Relaxed surfaces of S2AlGaSe (P-3m1)

Miller indices refer to the conventional cell with roughly a = 3.6 Å, c = 18.0 Å. A slab's termination, or an adsorbate's site, needn't be the most stable one. Unless it was free, the lattice is the bulk crystal's, which may come from another functional.

A (0001) slab (2 Al, 2 Ga, 4 S and 2 Se atoms), relaxed in r2SCAN+rVV10:
10
Lattice="3.6551 0 0 -1.8275 3.1654 0 0 0 29.2036" pbc="T T F"
S 0 2.11 7.012
Al 1.828 1.055 8.077
S 0 0 9.561
Ga 0 0 11.754
Se 1.828 1.055 12.933
Se 0 2.11 16.271
Ga 0 0 17.449
S 0 0 19.642
Al 0 2.11 21.127
S 1.828 1.055 22.192

A (0001) slab (2 Al, 2 Ga, 4 S and 2 Se atoms), relaxed in r2SCAN+rVV10:
10
Lattice="3.6551 0 0 -1.8275 3.1654 0 0 0 29.0792" pbc="T T F"
Se 0 2.11 7.01
Ga 0 0 8.188
S 0 0 10.382
Al 0 2.11 11.865
S 1.828 1.055 12.929
S 0 2.11 16.15
Al 1.828 1.055 17.214
S 0 0 18.697
Ga 0 0 20.891
Se 1.828 1.055 22.069

A (0001) slab (4 Al, 4 Ga, 8 S and 4 Se atoms), relaxed in r2SCAN+rVV10 with the first 10 atoms held:
20
Lattice="3.6551 0 0 -1.8275 3.1654 0 0 0 47.6109" pbc="T T F"
Se 0 2.11 16.236
Ga 0 0 17.455
S 0 0 19.67
Al 0 2.11 21.149
S 1.828 1.055 22.234
S 0 2.11 25.377
Al 1.828 1.055 26.462
S 0 0 27.941
Ga 0 0 30.156
Se 1.828 1.055 31.375
S 0 2.11 7.012
Al 1.828 1.055 8.077
S 0 0 9.561
Ga 0 0 11.754
Se 1.828 1.055 12.933
Se 0 2.11 34.678
Ga 0 0 35.856
S 0 0 38.05
Al 0 2.11 39.534
S 1.828 1.055 40.599
